Relaxed structures from a DFT study of interstitial B in Ge4Se3S (P-1)

They can include metastable forms and reference structures, such as a clean host or a free molecule. Learned potentials proposed many of the starting structures, and made any amorphous part.

A periodic cell (BGe32S8Se24, charge -1), relaxed in r2SCAN+rVV10:
65
Lattice="-11.7588 0.0165 -0.0215 3.5389 -2.9523 -10.8487 -3.7098 -11.5476 0.0072" pbc="T T T"
Ge -9.517 -10.292 -10.227
Ge -11.745 -13.363 -9.617
Ge -6.945 -7.596 -9.554
Ge -5.868 -13.437 -9.462
Se -0.109 -10.842 -9.406
Ge -3.349 -10.573 -9.352
Ge -0.931 -7.658 -9.365
Ge -4.591 -4.658 -9.367
Se -2.514 -13.68 -9.314
Ge 1.355 -4.699 -9.342
Se -5.912 -10.915 -9.212
Se -3.453 -8.011 -9.167
Se -7.104 -5.083 -9.154
Se -1.167 -5.129 -9.202
Se -9.382 -8.037 -9.083
Se -8.357 -13.676 -9.029
Se -6.428 -7.982 -7.053
Se -7.619 -2.095 -7.075
S -2.875 -10.888 -7.015
S -4.069 -5.117 -7.028
S -10.16 -4.667 -7.014
Se -1.634 -2.258 -6.988
Se -0.45 -8.032 -6.865
S -8.704 -10.842 -6.782
Ge -12.274 -10.528 -6.822
Ge 0.942 -1.962 -6.78
Ge -6.266 -10.521 -6.72
Ge -3.946 -7.513 -6.717
Ge -1.657 -4.774 -6.722
Ge -7.806 -4.631 -6.674
Ge -9.564 -7.737 -6.448
Ge -5.12 -1.756 -6.439
B -9.125 -9.636 -5.36
Ge -10.941 -10.19 -4.389
Ge -2.024 -6.996 -4.243
Ge -7.758 -6.872 -4.188
Ge -8.998 -1.238 -4.169
Ge -4.51 -9.71 -4.132
S -7.691 -9.309 -4.129
Ge -11.34 -4.02 -4.143
Ge -5.39 -4.007 -4.133
Ge -3.109 -1.216 -4.114
Se -11.241 -6.562 -3.887
Se -10.204 -12.547 -3.847
Se -4.343 -12.271 -3.797
Se -5.285 -6.545 -3.762
S -8.979 -3.665 -3.775
S -2.167 -9.315 -3.738
S -3.027 -3.611 -3.734
Se -10.787 -9.439 -1.829
Se -8.305 -6.546 -1.654
Se -9.449 -0.674 -1.653
Ge -7.604 -9.741 -1.624
Se -5.058 -9.415 -1.641
Se -2.484 -6.426 -1.595
Se -5.951 -3.682 -1.612
Se -11.855 -3.597 -1.618
Se -3.62 -0.716 -1.64
Ge -13.29 -9.7 -1.431
Ge -10.794 -6.954 -1.425
Ge -8.472 -4.011 -1.398
Ge -2.609 -3.881 -1.343
Ge -6.093 -1.173 -1.3
Ge -0.182 -1.069 -1.3
Ge -5.013 -6.914 -1.188

A periodic cell (BGe32S8Se24, charge -1), relaxed in r2SCAN+rVV10:
65
Lattice="-11.7588 0.0165 -0.0215 3.5389 -2.9523 -10.8487 -3.7098 -11.5476 0.0072" pbc="T T T"
Ge -11.806 -13.357 -9.573
Ge -6.97 -7.663 -9.6
Ge -5.886 -13.418 -9.521
Ge -1.087 -7.615 -9.521
Ge 1.306 -4.737 -9.492
Ge -9.345 -10.552 -9.445
Ge -3.439 -10.54 -9.418
Se -7.029 -5.12 -9.363
Ge -4.497 -4.769 -9.448
Se -9.466 -8.019 -9.264
Se -8.385 -13.787 -9.233
Se -2.532 -13.756 -9.196
Se -5.964 -10.888 -9.233
Se -0.107 -10.865 -9.186
Se -3.59 -8 -9.244
Se -1.189 -5.091 -9.213
S -8.879 -10.896 -7.062
Se -6.542 -7.964 -7.084
S -9.974 -5.098 -7.145
S -4.093 -5.118 -7.077
Se -7.655 -2.171 -7.082
S -3.015 -10.873 -7.034
Se -0.67 -7.95 -7.007
Se -1.772 -2.18 -7.009
Ge -7.605 -4.699 -6.9
Ge -8.833 -13.319 -6.72
Ge -6.487 -10.505 -6.737
Ge -9.91 -7.507 -6.749
Ge -4.027 -7.525 -6.738
Ge -1.691 -4.714 -6.669
Ge -2.963 -13.286 -6.646
Ge -0.629 -10.504 -6.649
S -8.112 -4.328 -4.326
Ge -4.371 -9.692 -4.157
Ge -5.474 -3.895 -4.178
Ge -10.2 -9.796 -4.148
Ge -8.008 -6.988 -4.133
Ge -2.061 -6.839 -4.122
Ge -3.111 -1.205 -4.13
Ge 0.36 -3.82 -4.017
Ge -9.109 -1.149 -4.025
Se -5.457 -6.477 -3.877
Se -11.31 -6.374 -3.857
Se -10.275 -12.312 -3.819
Se -4.304 -12.238 -3.833
S -7.824 -9.541 -3.793
S -1.995 -9.267 -3.807
S -2.937 -3.585 -3.793
B -9.376 -3.233 -3.705
Se -10.801 -9.318 -1.675
Se -4.902 -9.342 -1.664
Ge -8.553 -3.913 -1.738
Se -6.026 -3.579 -1.672
Se -8.406 -6.459 -1.642
Se -2.517 -6.418 -1.619
Se -11.937 -3.493 -1.601
Se -3.548 -0.763 -1.607
Se -9.52 -0.546 -1.616
Ge -7.418 -9.771 -1.451
Ge -13.337 -9.566 -1.455
Ge -10.902 -6.802 -1.378
Ge -5.014 -6.807 -1.379
Ge -2.694 -3.862 -1.443
Ge -6.064 -1.067 -1.33
Ge -0.254 -0.982 -1.307

A periodic cell (BGe32S8Se24, charge +3), relaxed in HSE06:
65
Lattice="-11.7588 0.0165 -0.0215 3.5389 -2.9523 -10.8487 -3.7098 -11.5476 0.0072" pbc="T T T"
Ge -11.779 -13.394 -9.73
Ge -6.02 -13.408 -9.556
Se -2.546 -13.819 -9.481
Ge -3.487 -10.66 -9.543
Ge -7.042 -7.682 -9.498
Ge -0.905 -7.715 -9.502
Ge 1.415 -4.816 -9.473
Ge -9.319 -10.446 -9.439
Ge -4.487 -4.687 -9.421
Se -0.077 -10.904 -9.288
Se -6.995 -5.137 -9.346
Se -6.004 -10.896 -9.215
Se -3.47 -8.118 -9.197
Se -1.076 -5.198 -9.209
Se -8.441 -13.76 -9.023
Se -9.486 -7.957 -9.019
Se -7.762 -2.327 -7.153
Ge -3 -13.382 -7.146
S -2.958 -11.091 -7.122
S -4.06 -5.135 -7.068
S -9.798 -4.827 -7.054
S -8.891 -10.798 -6.995
Se -6.551 -7.926 -7.01
Se -1.664 -2.277 -7.046
Se -0.784 -8.124 -6.949
Ge -7.323 -4.884 -6.884
Ge -12.313 -10.655 -6.825
Ge -6.495 -10.476 -6.711
Ge -1.663 -4.85 -6.745
Ge -4.079 -7.497 -6.615
Ge -8.893 -13.083 -6.318
B -9.555 -3.067 -6.299
Ge -10.196 -7.679 -6.152
S -9.324 -3.224 -4.433
Ge -12.871 -12.339 -4.172
Ge -3.076 -1.252 -4.157
Ge -4.32 -9.761 -4.12
Ge -10.134 -9.693 -4.124
Ge -2.054 -6.983 -4.098
Ge -7.859 -6.893 -4.1
Ge -5.425 -3.989 -4.076
Ge 0.084 -3.905 -4.146
Se -4.291 -12.33 -3.882
Se -10.263 -12.201 -3.924
Se -11.297 -6.456 -3.886
Se -5.348 -6.522 -3.864
S -7.8 -9.317 -3.81
S -3.044 -3.62 -3.756
S -1.956 -9.379 -3.731
Se -10.743 -9.351 -1.702
Se -4.872 -9.389 -1.656
Se -11.777 -3.597 -1.673
Se -9.431 -0.739 -1.686
Se -3.562 -0.699 -1.736
Se -8.304 -6.524 -1.591
Se -2.429 -6.495 -1.611
Se -5.864 -3.608 -1.575
Ge -13.254 -9.744 -1.397
Ge -7.405 -9.702 -1.44
Ge -2.546 -3.968 -1.354
Ge -6.036 -1.085 -1.376
Ge -0.181 -1.088 -1.381
Ge -4.923 -6.863 -1.338
Ge -10.808 -6.835 -1.338
Ge -8.14 -4.204 -0.57

A periodic cell (BGe32S8Se24, charge +2, net moment 1 μB), relaxed in HSE06:
65
Lattice="-11.7588 0.0165 -0.0215 3.5389 -2.9523 -10.8487 -3.7098 -11.5476 0.0072" pbc="T T T"
Ge -10.844 -14.182 -10.229
Ge -5.947 -13.289 -9.687
Ge -7.014 -7.751 -9.627
Ge -1.063 -7.616 -9.575
Ge -3.471 -10.514 -9.472
Ge -9.303 -10.701 -9.368
Ge -4.417 -4.838 -9.376
Ge 1.484 -4.812 -9.389
Se -9.483 -8.142 -9.255
Se -1.064 -5.077 -9.254
Se -6.026 -10.796 -9.244
Se -3.569 -7.984 -9.246
Se -6.98 -5.058 -9.18
Se -8.447 -13.836 -9.112
Se -2.244 -13.775 -9.099
Se -0.101 -11.176 -9.088
B -12.061 -13.176 -8.789
Se -1.801 -2.152 -7.158
S -3.065 -10.856 -7.075
Se -0.655 -7.986 -7.068
Se -6.542 -7.926 -7.108
S -9.919 -5.209 -7.062
S -4 -5.143 -7.052
S -8.873 -10.883 -7.002
Se -7.671 -2.196 -6.96
Ge -1.626 -4.691 -6.775
Ge -3.042 -13.239 -6.656
Ge -6.478 -10.465 -6.721
Ge -0.701 -10.485 -6.651
Ge -9.883 -7.626 -6.745
Ge -3.999 -7.559 -6.746
Ge -7.583 -4.77 -6.661
Ge -8.842 -13.246 -6.523
Ge -8.888 -1.26 -4.358
Ge -10.21 -9.751 -4.164
Ge -11.275 -3.989 -4.182
Ge -4.428 -9.688 -4.126
Ge -7.905 -6.952 -4.137
Ge -2.043 -6.905 -4.129
Ge -5.409 -3.988 -4.119
Ge -3.138 -1.197 -4.118
Se -10.109 -12.299 -3.903
Se -4.336 -12.261 -3.91
Se -11.269 -6.52 -3.864
S -8.877 -3.65 -3.883
S -7.846 -9.364 -3.8
S -2.022 -9.329 -3.828
Se -5.381 -6.524 -3.844
S -3.032 -3.596 -3.788
Se -9.321 -0.77 -1.894
Se -8.352 -6.481 -1.656
Se -11.804 -3.585 -1.666
Ge -13.259 -9.818 -1.582
Se -10.791 -9.376 -1.646
Se -4.879 -9.382 -1.634
Se -2.458 -6.486 -1.637
Se -5.927 -3.626 -1.642
Se -3.498 -0.704 -1.648
Ge -8.461 -3.941 -1.488
Ge -0.029 -1.107 -1.514
Ge -7.379 -9.718 -1.442
Ge -10.859 -6.823 -1.373
Ge -2.59 -3.945 -1.414
Ge -5.992 -1.108 -1.368
Ge -4.96 -6.857 -1.346

A periodic cell (BGe32S8Se24, charge +1), relaxed in HSE06:
65
Lattice="-11.7588 0.0165 -0.0215 3.5389 -2.9523 -10.8487 -3.7098 -11.5476 0.0072" pbc="T T T"
Ge -11.895 -13.345 -9.651
Ge -5.853 -13.452 -9.461
Ge -1.129 -7.646 -9.484
Ge -9.341 -10.49 -9.437
Ge -3.447 -10.549 -9.393
Ge -6.98 -7.597 -9.443
Ge -4.58 -4.798 -9.422
Ge 1.205 -4.765 -9.425
Se -1.323 -5.113 -9.302
Se -8.41 -13.8 -9.236
Se -2.613 -13.742 -9.247
Se -5.954 -10.927 -9.173
Se -0.114 -10.846 -9.203
Se -3.617 -8.007 -9.171
Se -9.465 -7.963 -9.129
Se -7.076 -5.071 -9.099
Se -7.805 -2.084 -7.106
S -8.864 -10.936 -7.036
S -3.026 -10.884 -7.024
Se -6.542 -8.013 -6.954
Se -0.749 -7.967 -6.975
S -3.997 -5.153 -7.041
S 1.292 -5.017 -7.044
Se -1.728 -2.272 -6.983
Ge -9.076 -13.284 -6.924
Ge -1.359 -4.812 -6.751
Ge -2.952 -13.308 -6.724
Ge -6.459 -10.559 -6.688
Ge -0.653 -10.502 -6.692
Ge -4.04 -7.623 -6.658
Ge -7.718 -4.594 -6.665
Ge -10.067 -7.333 -6.641
Ge -5.447 -3.951 -5.65
Ge -12.739 -12.651 -4.128
Ge -4.357 -9.775 -4.096
Ge -10.23 -9.656 -4.125
Ge -2.009 -6.943 -4.061
Ge -7.835 -6.843 -4.088
Ge -11.331 -3.956 -4.115
Ge -3.135 -1.295 -4.077
Se -10.211 -12.213 -3.909
S -8.952 -3.543 -3.875
Se -4.344 -12.324 -3.803
S -1.977 -9.371 -3.768
S -7.828 -9.268 -3.781
Se -11.22 -6.494 -3.812
Se -5.194 -6.361 -3.697
B -4.835 -4.282 -3.663
S -3.016 -3.74 -3.547
Se -5.841 -3.622 -1.965
Se -10.759 -9.353 -1.634
Se -4.888 -9.37 -1.616
Se -8.293 -6.418 -1.612
Ge -8.37 -3.888 -1.562
Se -11.75 -3.599 -1.605
Se -9.443 -0.672 -1.639
Se -3.576 -0.65 -1.648
Se -2.335 -6.553 -1.508
Ge -6.048 -1.117 -1.469
Ge -13.289 -9.683 -1.432
Ge -7.429 -9.657 -1.419
Ge -10.801 -6.824 -1.308
Ge -0.169 -1.087 -1.31
Ge -4.845 -6.865 -1.168
Ge -2.457 -4.036 -1.16

A periodic cell (BGe32S8Se24, net moment 1 μB), relaxed in HSE06:
65
Lattice="-11.7588 0.0165 -0.0215 3.5389 -2.9523 -10.8487 -3.7098 -11.5476 0.0072" pbc="T T T"
Ge -11.833 -13.347 -9.572
Ge -5.887 -13.454 -9.45
Ge -1.114 -7.663 -9.486
Ge -6.991 -7.535 -9.46
Ge -3.461 -10.588 -9.375
Ge -9.335 -10.379 -9.39
Ge -4.558 -4.78 -9.433
Ge 1.209 -4.753 -9.423
Se -2.577 -13.731 -9.252
Se -1.324 -5.126 -9.317
Se -8.395 -13.807 -9.163
Se -0.107 -10.832 -9.194
Se -3.601 -8.045 -9.187
Se -9.494 -7.83 -9.194
Se -5.98 -10.923 -9.149
Se -7.06 -5.025 -9.11
S -4.011 -5.217 -7.064
Se -7.761 -2.065 -7.054
S -3.001 -10.904 -7.016
S -8.972 -10.616 -7.043
Se -0.721 -7.972 -6.981
Se -6.535 -7.94 -6.969
S 1.242 -4.98 -7.043
Se -1.703 -2.296 -6.978
Ge -8.97 -13.23 -6.751
Ge -1.333 -4.834 -6.76
Ge -2.925 -13.329 -6.732
Ge -6.608 -10.471 -6.686
Ge -0.622 -10.513 -6.696
Ge -4.026 -7.64 -6.684
Ge -10.032 -7.305 -6.683
Ge -7.702 -4.603 -6.674
Ge -5.449 -4.024 -5.667
Ge -12.745 -12.655 -4.152
Ge -4.362 -9.779 -4.102
Ge -10.227 -9.653 -4.146
Ge -2.017 -6.954 -4.066
Ge -7.791 -6.842 -4.09
Ge 0.413 -3.985 -4.097
Ge -3.144 -1.338 -4.134
Se -10.21 -12.218 -3.926
S -8.969 -3.546 -3.882
Se -4.354 -12.341 -3.817
S -1.982 -9.375 -3.755
S -7.824 -9.264 -3.785
Se -11.227 -6.503 -3.806
B -4.865 -4.376 -3.685
Se -5.18 -6.449 -3.639
S -3.049 -3.79 -3.572
Se -5.859 -3.652 -1.993
Se -3.582 -0.678 -1.684
Se -10.753 -9.362 -1.638
Se -4.875 -9.42 -1.606
Se -8.296 -6.431 -1.612
Ge -8.378 -3.903 -1.568
Se -11.77 -3.596 -1.616
Se -9.452 -0.686 -1.648
Se -2.34 -6.564 -1.505
Ge -6.047 -1.139 -1.486
Ge -13.28 -9.698 -1.412
Ge -7.417 -9.687 -1.421
Ge -10.803 -6.834 -1.299
Ge -0.186 -1.082 -1.32
Ge -2.484 -4.045 -1.184
Ge -4.841 -6.922 -1.125

A periodic cell (BGe32S8Se24, charge -1), relaxed in HSE06:
65
Lattice="-11.7588 0.0165 -0.0215 3.5389 -2.9523 -10.8487 -3.7098 -11.5476 0.0072" pbc="T T T"
Ge -11.68 -13.496 -9.552
Ge -5.877 -13.405 -9.531
Ge -6.926 -7.672 -9.479
Ge -1.031 -7.671 -9.479
Ge -9.253 -10.62 -9.428
Ge 1.403 -4.906 -9.412
Ge -4.525 -4.706 -9.427
Se -8.39 -13.717 -9.255
Se -0.005 -10.986 -9.268
Se -2.41 -13.931 -9.238
Se -5.924 -10.889 -9.193
Se -9.419 -8.065 -9.24
Se -3.531 -8.015 -9.224
Se -1.135 -5.153 -9.194
Se -7.038 -5.136 -9.204
Ge -3.411 -10.544 -9.106
B -2.544 -11.266 -7.148
S -8.998 -10.899 -7.083
S -9.936 -5.219 -7.069
S -4.11 -4.946 -7.093
Se -1.663 -2.156 -7.056
Se -0.632 -8.108 -7.013
Se -6.476 -8.007 -6.99
Se -7.633 -2.236 -7.034
Ge -12.283 -10.668 -6.852
Ge -2.817 -13.346 -6.829
Ge -8.83 -13.273 -6.742
Ge -6.465 -10.587 -6.691
Ge -9.883 -7.64 -6.749
Ge -3.93 -7.492 -6.735
Ge -7.565 -4.784 -6.72
Ge -1.741 -4.675 -6.734
S -3.815 -10.164 -6.564
Ge -10.226 -9.775 -4.177
Ge -11.29 -3.984 -4.196
Ge -8.958 -1.205 -4.215
Ge -7.892 -6.967 -4.129
Ge -2.006 -6.986 -4.104
Ge -5.429 -3.975 -4.117
Ge -3.089 -1.174 -4.132
Ge -4.328 -9.782 -3.959
Se -10.146 -12.312 -3.846
Se -4.27 -12.314 -3.774
S -7.83 -9.367 -3.772
Se -11.248 -6.543 -3.841
Se -5.378 -6.516 -3.776
S -8.908 -3.611 -3.82
S -3.044 -3.586 -3.783
S -1.96 -9.388 -3.698
Se -11.815 -3.626 -1.668
Se -9.395 -0.729 -1.672
Se -10.735 -9.4 -1.645
Se -8.331 -6.485 -1.636
Se -2.458 -6.466 -1.605
Se -5.958 -3.601 -1.632
Se -3.54 -0.695 -1.633
Se -4.891 -9.374 -1.504
Ge -13.23 -9.752 -1.36
Ge -7.424 -9.719 -1.409
Ge -8.482 -3.948 -1.445
Ge -2.577 -3.936 -1.409
Ge -10.831 -6.875 -1.341
Ge -4.949 -6.831 -1.272
Ge -6.037 -1.071 -1.344
Ge -0.119 -1.133 -1.291

A periodic cell (BGe32S8Se24, charge -2, net moment 1 μB), relaxed in HSE06:
65
Lattice="-11.7588 0.0165 -0.0215 3.5389 -2.9523 -10.8487 -3.7098 -11.5476 0.0072" pbc="T T T"
Ge -6.964 -7.636 -9.672
Ge -11.78 -13.394 -9.58
Ge -5.866 -13.435 -9.539
Ge -9.333 -10.559 -9.475
Ge -1.082 -7.646 -9.522
Se -7.036 -5.107 -9.485
Ge -4.517 -4.789 -9.538
Ge 1.338 -4.772 -9.504
Ge -3.422 -10.559 -9.415
Se -8.365 -13.798 -9.252
Se -9.465 -8.032 -9.284
Se -2.497 -13.798 -9.174
Se -5.946 -10.905 -9.238
Se -0.089 -10.897 -9.205
Se -3.577 -8.03 -9.205
Se -1.168 -5.123 -9.221
S -9.928 -5.144 -7.186
S -8.862 -10.913 -7.103
Se -6.555 -7.952 -7.129
S -4.099 -5.131 -7.137
Se -7.621 -2.205 -7.108
S -2.986 -10.917 -7.043
Se -0.651 -7.978 -7.026
Se -1.757 -2.192 -7.035
Ge -7.538 -4.753 -6.939
Ge -6.489 -10.487 -6.756
Ge -9.882 -7.541 -6.78
Ge -8.807 -13.334 -6.747
Ge -12.367 -10.52 -6.698
Ge -4.055 -7.512 -6.724
Ge -1.712 -4.728 -6.703
Ge -2.943 -13.322 -6.614
S -8.095 -4.329 -4.452
Ge -10.135 -9.822 -4.158
Ge -4.361 -9.719 -4.154
Ge -5.571 -3.906 -4.158
Ge -8.026 -6.804 -4.111
Ge -2.047 -6.846 -4.127
Ge -3.096 -1.237 -4.13
Ge -11.299 -3.814 -3.997
Ge -9.081 -1.26 -4.017
Se -5.449 -6.479 -3.887
Se -10.247 -12.347 -3.824
Se -4.289 -12.258 -3.842
S -7.795 -9.589 -3.82
S -1.988 -9.269 -3.81
Se -11.298 -6.395 -3.847
S -2.914 -3.596 -3.81
B -9.275 -3.327 -3.52
Se -4.892 -9.357 -1.678
Se -10.761 -9.344 -1.693
Se -6.081 -3.6 -1.673
Se -8.412 -6.364 -1.638
Se -2.52 -6.428 -1.642
Se -11.953 -3.512 -1.587
Se -3.521 -0.791 -1.619
Se -9.5 -0.542 -1.636
Ge -7.418 -9.796 -1.51
Ge -13.303 -9.573 -1.477
Ge -2.712 -3.86 -1.483
Ge -8.652 -3.803 -1.513
Ge -10.874 -6.826 -1.387
Ge -5.012 -6.82 -1.405
Ge -6.041 -1.103 -1.358
Ge -0.229 -1.002 -1.31

A periodic cell (BGe32S8Se24, charge -3), relaxed in HSE06:
65
Lattice="-11.7588 0.0165 -0.0215 3.5389 -2.9523 -10.8487 -3.7098 -11.5476 0.0072" pbc="T T T"
Ge -6.956 -7.615 -9.735
Ge -11.776 -13.404 -9.578
Ge -4.54 -4.818 -9.605
Ge -5.873 -13.436 -9.541
Ge -9.335 -10.555 -9.482
Ge -1.086 -7.644 -9.512
Se -7.046 -5.099 -9.528
Ge 1.34 -4.777 -9.503
Ge -3.417 -10.555 -9.406
Se -8.367 -13.793 -9.269
Se -9.482 -8.034 -9.289
Se -5.94 -10.902 -9.236
Se -0.087 -10.912 -9.19
Se -3.578 -8.033 -9.175
Se -1.167 -5.121 -9.204
Se -2.485 -13.808 -9.149
S -9.91 -5.167 -7.194
S -8.859 -10.908 -7.111
Se -6.56 -7.942 -7.146
S -4.105 -5.131 -7.147
Se -7.604 -2.226 -7.114
S -2.981 -10.919 -7.029
Se -0.647 -7.98 -7.022
Se -1.764 -2.189 -7.036
Ge -7.511 -4.786 -6.939
Ge -8.792 -13.339 -6.767
Ge -6.492 -10.467 -6.755
Ge -9.87 -7.565 -6.791
Ge -12.368 -10.526 -6.677
Ge -4.074 -7.493 -6.694
Ge -1.732 -4.721 -6.68
Ge -2.949 -13.322 -6.563
S -8.104 -4.316 -4.473
Ge -10.109 -9.839 -4.162
Ge -4.374 -9.712 -4.151
Ge -5.622 -3.917 -4.162
Ge -2.039 -6.828 -4.125
Ge -8.03 -6.721 -4.1
Ge -3.122 -1.239 -4.129
Ge -11.248 -3.789 -3.995
Ge -9.096 -1.312 -4.042
Se -4.308 -12.253 -3.858
Se -5.434 -6.486 -3.887
Se -10.24 -12.363 -3.829
S -7.777 -9.623 -3.838
S -1.997 -9.252 -3.822
Se -11.289 -6.399 -3.848
S -2.916 -3.591 -3.821
B -9.235 -3.351 -3.396
Se -10.748 -9.353 -1.699
Se -4.891 -9.358 -1.669
Se -6.098 -3.615 -1.68
Se -9.508 -0.521 -1.657
Se -2.517 -6.423 -1.64
Se -8.403 -6.332 -1.632
Se -11.968 -3.504 -1.587
Se -3.518 -0.802 -1.61
Ge -7.424 -9.802 -1.533
Ge -13.296 -9.565 -1.491
Ge -2.725 -3.848 -1.499
Ge -10.851 -6.829 -1.399
Ge -5.01 -6.813 -1.409
Ge -8.688 -3.752 -1.413
Ge -6.043 -1.128 -1.371
Ge -0.229 -0.994 -1.316

A periodic cell (BGe32S8Se24, charge -1), relaxed in HSE06:
65
Lattice="-11.7588 0.0165 -0.0215 3.5389 -2.9523 -10.8487 -3.7098 -11.5476 0.0072" pbc="T T T"
Ge -11.715 -13.472 -9.573
Ge -5.868 -13.413 -9.514
Ge -6.915 -7.658 -9.498
Ge -1.025 -7.679 -9.488
Ge -3.296 -10.661 -9.396
Ge -9.221 -10.615 -9.422
Ge 1.398 -4.909 -9.403
Ge -4.509 -4.726 -9.42
Se 0.018 -10.951 -9.268
Se -3.507 -8.11 -9.257
Se -2.436 -13.934 -9.223
Se -8.379 -13.739 -9.234
Se -5.85 -10.9 -9.223
Se -9.406 -8.065 -9.225
Se -1.13 -5.16 -9.195
Se -7.029 -5.132 -9.201
B -2.694 -11.161 -7.348
S -8.926 -10.917 -7.081
S -9.92 -5.209 -7.061
S -4.07 -5.017 -7.094
Se -0.632 -8.094 -7.009
Se -6.473 -7.996 -7.005
Se -7.633 -2.223 -7.035
Se -1.675 -2.165 -7.036
Ge -0.625 -10.667 -6.868
Ge -2.84 -13.268 -6.823
Ge -6.395 -10.554 -6.761
Ge -3.926 -7.597 -6.802
Ge -8.825 -13.296 -6.726
Ge -9.872 -7.628 -6.735
Ge -7.549 -4.766 -6.713
Ge -1.716 -4.699 -6.73
S -3.814 -10.172 -6.428
Ge -11.299 -3.98 -4.188
Ge -8.974 -1.181 -4.181
Ge -10.193 -9.756 -4.136
Ge -7.863 -6.981 -4.143
Ge -2.033 -6.972 -4.089
Ge -5.424 -4.006 -4.11
Ge -3.102 -1.169 -4.116
Ge -4.397 -9.746 -3.897
Se -10.156 -12.299 -3.836
Se -4.294 -12.298 -3.765
Se -11.26 -6.529 -3.849
Se -5.36 -6.547 -3.765
S -8.922 -3.59 -3.813
S -3.049 -3.586 -3.775
S -7.819 -9.366 -3.731
S -2 -9.366 -3.687
Se -8.34 -6.475 -1.668
Se -11.823 -3.613 -1.675
Se -9.411 -0.707 -1.656
Se -10.751 -9.392 -1.638
Se -2.46 -6.472 -1.597
Se -5.959 -3.605 -1.633
Se -3.549 -0.706 -1.619
Ge -13.261 -9.726 -1.37
Se -4.884 -9.382 -1.378
Ge -10.834 -6.863 -1.355
Ge -8.48 -3.948 -1.445
Ge -2.582 -3.944 -1.408
Ge -7.407 -9.717 -1.331
Ge -6.043 -1.081 -1.338
Ge -0.142 -1.115 -1.298
Ge -4.963 -6.847 -1.228

A periodic cell (BGe32S8Se24, charge +3), relaxed in DD-RSH-CAM:
65
Lattice="-11.7588 0.0165 -0.0215 3.5389 -2.9523 -10.8487 -3.7098 -11.5476 0.0072" pbc="T T T"
Ge -11.779 -13.397 -9.746
Ge -6.023 -13.408 -9.569
Se -2.55 -13.818 -9.484
Ge -3.485 -10.659 -9.547
Ge -7.04 -7.681 -9.509
Ge -0.906 -7.716 -9.508
Ge 1.419 -4.818 -9.481
Ge -9.319 -10.447 -9.44
Se -6.995 -5.135 -9.35
Ge -4.484 -4.69 -9.425
Se -0.079 -10.904 -9.291
Se -6.007 -10.893 -9.217
Se -3.472 -8.117 -9.19
Se -1.075 -5.196 -9.208
Se -8.446 -13.758 -9.03
Se -9.486 -7.952 -9.022
Se -7.758 -2.328 -7.155
Ge -3.007 -13.38 -7.142
S -2.957 -11.086 -7.123
S -4.061 -5.132 -7.063
S -9.792 -4.834 -7.055
S -8.895 -10.8 -6.991
Se -6.552 -7.924 -7.01
Se -1.679 -2.274 -7.047
Se -0.783 -8.121 -6.948
Ge -7.316 -4.891 -6.878
Ge -12.314 -10.655 -6.819
Ge -6.501 -10.477 -6.704
Ge -1.663 -4.846 -6.736
Ge -4.076 -7.494 -6.596
Ge -8.899 -13.087 -6.305
B -9.552 -3.077 -6.296
Ge -10.191 -7.671 -6.143
S -9.322 -3.225 -4.43
Ge -12.871 -12.339 -4.174
Ge -3.072 -1.256 -4.17
Ge -4.319 -9.76 -4.132
Ge -10.134 -9.694 -4.131
Ge -2.054 -6.986 -4.105
Ge -7.861 -6.895 -4.114
Ge -5.424 -3.988 -4.088
Ge 0.083 -3.902 -4.145
Se -4.282 -12.332 -3.888
Se -10.263 -12.205 -3.922
Se -11.297 -6.452 -3.883
Se -5.345 -6.524 -3.867
S -7.8 -9.32 -3.814
S -3.041 -3.624 -3.762
S -1.954 -9.384 -3.734
Se -10.741 -9.354 -1.698
Se -4.87 -9.39 -1.658
Se -11.777 -3.6 -1.664
Se -9.428 -0.74 -1.681
Se -3.562 -0.698 -1.743
Se -8.304 -6.519 -1.598
Se -2.425 -6.492 -1.61
Se -5.868 -3.611 -1.579
Ge -13.253 -9.742 -1.389
Ge -7.407 -9.698 -1.436
Ge -6.035 -1.089 -1.361
Ge -0.182 -1.088 -1.374
Ge -4.922 -6.863 -1.328
Ge -10.806 -6.835 -1.324
Ge -2.552 -3.963 -1.348
Ge -8.145 -4.199 -0.56

A periodic cell (BGe32S8Se24, charge +2, net moment 1 μB), relaxed in DD-RSH-CAM:
65
Lattice="-11.7588 0.0165 -0.0215 3.5389 -2.9523 -10.8487 -3.7098 -11.5476 0.0072" pbc="T T T"
Ge -10.839 -14.182 -10.235
Ge -5.946 -13.29 -9.7
Ge -7.012 -7.752 -9.64
Ge -1.062 -7.616 -9.585
Ge -3.469 -10.516 -9.476
Ge -9.301 -10.705 -9.367
Ge -4.412 -4.844 -9.372
Ge 1.489 -4.813 -9.388
Se -9.486 -8.143 -9.257
Se -1.063 -5.075 -9.255
Se -6.026 -10.795 -9.245
Se -3.57 -7.982 -9.246
Se -6.978 -5.063 -9.18
Se -8.442 -13.839 -9.109
Se -2.246 -13.774 -9.092
Se -0.102 -11.174 -9.08
B -12.062 -13.175 -8.787
Se -1.803 -2.151 -7.155
S -3.068 -10.853 -7.07
Se -0.658 -7.982 -7.066
Se -6.542 -7.924 -7.107
S -9.919 -5.209 -7.055
S -8.874 -10.882 -6.995
S -3.998 -5.145 -7.043
Se -7.67 -2.197 -6.955
Ge -1.624 -4.692 -6.764
Ge -6.479 -10.464 -6.711
Ge -9.883 -7.626 -6.737
Ge -3.998 -7.56 -6.734
Ge -3.045 -13.235 -6.641
Ge -0.706 -10.481 -6.637
Ge -7.582 -4.773 -6.648
Ge -8.838 -13.244 -6.505
Ge -8.889 -1.26 -4.378
Ge -10.211 -9.751 -4.175
Ge -11.275 -3.99 -4.195
Ge -4.433 -9.684 -4.139
Ge -7.905 -6.952 -4.149
Ge -2.044 -6.904 -4.142
Ge -5.409 -3.989 -4.129
Ge -3.143 -1.198 -4.127
Se -10.108 -12.302 -3.903
Se -4.339 -12.261 -3.922
Se -11.267 -6.522 -3.864
S -8.876 -3.65 -3.89
S -7.845 -9.364 -3.808
S -2.026 -9.327 -3.841
Se -5.378 -6.526 -3.845
S -3.032 -3.598 -3.793
Se -9.321 -0.768 -1.905
Se -8.35 -6.482 -1.657
Se -11.805 -3.59 -1.667
Ge -13.263 -9.812 -1.589
Se -10.79 -9.378 -1.643
Se -4.878 -9.384 -1.632
Se -2.456 -6.488 -1.638
Se -5.927 -3.626 -1.642
Se -3.492 -0.702 -1.646
Ge -8.465 -3.938 -1.486
Ge -0.033 -1.107 -1.515
Ge -7.381 -9.714 -1.44
Ge -10.859 -6.823 -1.362
Ge -2.593 -3.944 -1.411
Ge -5.99 -1.107 -1.355
Ge -4.96 -6.857 -1.335
